Relaxed structures: Fm-3m NaBr(100) on I4/m Ba2CaWO6(001)

2 cells of NaBr(100) on 1 of Ba2CaWO6(001), with [010] along [100]; the film is strained by +0.6% and +0.6% in the plane and +0.0% along its normal. The learned potential PET-MAD placed the film on the substrate, for up to three pairs of terminations. DFT then relaxed up to 6 Å on each side of the interface, with the rest of the substrate held and the rest of the film rigid, and the same atoms of each slab alone.

The interface (10 Ba, 14 Br, 5 Ca, 14 Na, 30 O and 5 W atoms), relaxed in r2SCAN+rVV10:
78
Lattice="5.9248 0 0 0 5.9248 0 0 0 53.76" pbc="T T F"
Ca 2.965 2.96 7.061
O 1.341 1.306 7.231
O 4.62 1.337 7.241
O 1.31 4.583 7.247
O 4.59 4.616 7.248
W 0.003 0 7.449
Ba 2.967 0 9.226
Ba 0.004 2.962 9.223
O 0.006 0.006 9.255
O 2.962 2.955 9.413
W 2.962 2.96 11.349
O 4.269 1.552 11.378
O 1.556 1.654 11.376
O 4.37 4.267 11.368
O 1.655 4.366 11.371
Ca 0 5.922 11.455
O 2.962 2.962 13.297
Ba 2.962 0 13.472
Ba 0 2.962 13.472
O 0 0 13.646
W 0 0 15.567
O 1.396 1.32 15.567
O 4.605 1.396 15.567
Ca 2.962 2.962 15.567
O 1.32 4.529 15.567
O 4.529 4.605 15.567
O 0 0 17.488
Ba 2.962 0 17.663
Ba 0 2.962 17.663
O 2.962 2.962 17.837
Ca 0 0 19.758
O 1.566 1.643 19.758
O 4.282 1.566 19.758
W 2.962 2.962 19.758
O 4.359 4.282 19.758
O 1.643 4.359 19.758
O 2.971 2.971 21.676
Ba 2.967 0.002 21.822
Ba 0.002 2.967 21.822
O 5.869 5.874 22.019
O 1.37 1.347 23.834
W 0 0.002 23.947
O 4.591 1.384 23.924
O 1.357 4.567 23.92
Ca 2.974 2.975 24.012
O 4.558 4.585 23.991
Ba 2.941 0.113 25.842
Ba 0.109 2.943 25.842
O 0.051 0.048 25.873
O 2.72 2.721 26.256
Na 2.87 2.872 28.543
Br 5.819 2.909 29.05
Br 2.908 5.821 29.05
Na 5.881 5.881 28.959
Br 2.881 2.884 31.883
Br 5.854 5.856 31.907
Na 5.844 2.894 31.969
Na 2.892 5.847 31.969
Na 2.886 2.889 34.871
Br 5.849 2.889 34.871
Br 2.886 5.851 34.871
Na 5.849 5.851 34.871
Br 2.886 2.889 37.816
Na 5.849 2.889 37.816
Na 2.886 5.851 37.816
Br 5.849 5.851 37.816
Na 2.886 2.889 40.761
Br 5.849 2.889 40.761
Br 2.886 5.851 40.761
Na 5.849 5.851 40.761
Br 2.889 2.888 43.69
Na 5.861 2.894 43.726
Na 2.898 5.856 43.726
Br 5.851 5.85 43.69
Na 2.891 2.889 46.583
Na 5.854 5.851 46.583
Br 5.853 2.886 46.711
Br 2.891 5.849 46.711

The strained slab of Fm-3m NaBr(100) alone (14 Br and 14 Na atoms), relaxed in r2SCAN+rVV10:
28
Lattice="5.9248 0 0 0 5.9248 0 0 0 32" pbc="T T F"
Br 5.853 2.889 7.108
Br 2.891 5.851 7.11
Na 2.891 2.891 7.237
Na 5.854 5.856 7.239
Br 2.888 2.884 10.123
Na 5.851 2.886 10.082
Na 2.889 5.847 10.083
Br 5.851 5.847 10.124
Na 2.883 2.888 13.051
Br 5.845 2.888 13.051
Br 2.883 5.85 13.051
Na 5.845 5.85 13.051
Br 2.883 2.888 15.996
Na 5.845 2.888 15.996
Na 2.883 5.85 15.996
Br 5.845 5.85 15.996
Na 2.883 2.888 18.942
Br 5.845 2.888 18.942
Br 2.883 5.85 18.942
Na 5.845 5.85 18.942
Br 2.885 2.887 21.871
Na 5.857 2.893 21.906
Br 5.848 5.849 21.871
Na 2.895 5.855 21.906
Na 2.888 2.888 24.764
Na 5.85 5.85 24.764
Br 5.849 2.885 24.892
Br 2.887 5.848 24.892

The interface (10 Ba, 14 Br, 5 Ca, 14 Na, 30 O and 5 W atoms), relaxed in r2SCAN+rVV10:
78
Lattice="5.9248 0 0 0 5.9248 0 0 0 53.76" pbc="T T F"
O 0.256 5.586 7.158
Ba 5.882 3.109 7.448
O 2.94 3.073 7.509
Ba 2.755 5.875 7.459
Ca 5.881 0.01 9.384
O 4.086 1.411 9.361
O 1.399 1.8 9.377
W 2.94 2.955 9.423
O 4.487 4.112 9.489
O 1.785 4.493 9.543
O 2.956 2.867 11.354
Ba 2.966 0.006 11.578
Ba 0.012 2.97 11.57
O 5.916 0.013 11.715
W 0 0 13.634
O 1.396 1.32 13.634
O 4.605 1.396 13.634
Ca 2.962 2.962 13.634
O 1.32 4.529 13.634
O 4.529 4.605 13.634
O 0 0 15.556
Ba 2.962 0 15.73
Ba 0 2.962 15.73
O 2.962 2.962 15.904
Ca 0 0 17.825
O 1.566 1.643 17.825
O 4.282 1.566 17.825
W 2.962 2.962 17.825
O 4.359 4.282 17.825
O 1.643 4.359 17.825
O 2.962 2.962 19.747
Ba 2.962 0 19.921
Ba 0 2.962 19.921
O 0 0 20.095
W 0.002 0.004 22.027
O 1.49 1.222 22.011
O 4.706 1.492 22.011
Ca 2.963 2.965 21.97
O 1.22 4.439 22.018
O 4.439 4.707 22.027
O 0.006 0.015 23.955
Ba 2.963 0.002 24.15
Ba 0 2.967 24.128
O 2.949 2.949 24.21
W 2.959 2.967 26.047
O 4.138 1.492 26.171
O 1.466 1.808 26.2
O 4.447 4.138 26.159
O 1.777 4.443 26.155
Ca 5.923 0.007 26.275
Na 0.021 2.967 28.103
Na 2.968 0.035 28.624
Br 2.98 2.994 28.865
Br 0.007 0.01 29.06
Br 2.968 0.025 31.75
Br 0.007 2.984 31.796
Na 0.005 0.023 31.915
Na 2.968 2.987 31.864
Br 0.005 0.023 34.77
Na 2.967 0.023 34.77
Na 0.005 2.985 34.77
Br 2.967 2.985 34.77
Na 0.005 0.023 37.715
Br 2.967 0.023 37.715
Br 0.005 2.985 37.715
Na 2.967 2.985 37.715
Br 0.005 0.023 40.66
Na 2.967 0.023 40.66
Na 0.005 2.985 40.66
Br 2.967 2.985 40.66
Na 0.017 0.028 43.624
Br 2.97 0.022 43.589
Br 0.007 2.985 43.589
Na 2.979 2.991 43.624
Na 2.972 0.023 46.482
Na 0.01 2.986 46.482
Br 0.009 0.021 46.61
Br 2.971 2.983 46.61
